Relaxed surfaces of Ag2ScAlO4 (P2/m)

Miller indices refer to the conventional cell with roughly a = 5.2 Å, b = 3.0 Å, c = 6.4 Å, beta = 105.8°. A slab's termination, or an adsorbate's site, needn't be the most stable one. Unless it was free, the lattice is the bulk crystal's, which may come from another functional.

A (11-1) slab (10 Ag, 5 Al, 20 O and 5 Sc atoms), relaxed in r2SCAN:
40
Lattice="6.1019 0 0 3.0299 6.3874 0 0 0 26.3032" pbc="T T F"
O 3.192 4.507 7.544
O 5.925 4.414 7.762
Ag 3.044 2.473 8.047
Sc 7.617 5.433 8.085
Ag 6.064 2.411 8.197
Al 4.524 5.471 8.318
O 2.905 0.404 8.471
O 6.181 0.406 8.718
O 4.446 5.197 10.139
O 7.71 5.228 10.103
Al 6.091 0.009 10.639
Sc 3.07 0.096 10.568
Ag 7.613 3.21 10.628
Ag 4.567 3.193 10.679
O 1.407 1.192 11.128
O 4.691 1.206 11.254
O 2.93 5.911 12.535
O 6.206 5.945 12.6
Sc 1.537 0.718 13.152
Al 4.588 0.718 13.152
Ag 3.052 3.912 13.152
Ag 6.102 3.912 13.152
O 5.999 1.879 13.703
O 3.173 1.913 13.768
O 4.485 0.23 15.049
O 1.667 0.245 15.175
Ag 7.638 4.631 15.624
Sc 6.105 1.341 15.735
Al 3.084 1.428 15.664
Ag 4.591 4.614 15.675
O 1.657 2.627 16.164
O 4.495 2.596 16.2
O 2.994 1.03 17.585
O 6.27 1.033 17.832
Al 1.579 2.353 17.985
Ag 6.141 5.413 18.106
Sc 4.587 2.391 18.218
Ag 3.059 5.352 18.256
O 6.28 3.41 18.541
O 2.911 3.317 18.76

A (100) slab (6 Ag, 3 Al, 12 O and 3 Sc atoms), relaxed in r2SCAN with the first 8 atoms held:
24
Lattice="3.0398 0 0 0 6.4028 0 0 0 28.7602" pbc="T T F"
O 1.52 0.321 12.528
Al 0 1.484 12.992
Ag 1.52 4.686 12.992
O 1.52 2.647 13.455
O 0 0.995 14.83
Sc 1.52 2.227 15.531
Ag 0 5.428 15.531
O 0 3.459 16.232
O 1.52 5.203 7.507
Ag 1.52 3.143 7.9
Al 0 6.142 8.042
O 1.52 1.067 8.29
O 0 5.902 9.853
Sc 1.52 0.785 10.441
Ag 0 3.926 10.485
O 0 1.97 11.16
O 1.52 1.825 17.618
Ag 1.52 6.192 18.046
Al 0 2.963 18.08
O 1.52 4.153 18.489
O 0 2.548 19.948
Sc 1.52 3.926 20.511
Ag 0 0.555 20.553
O 0 4.999 21.2
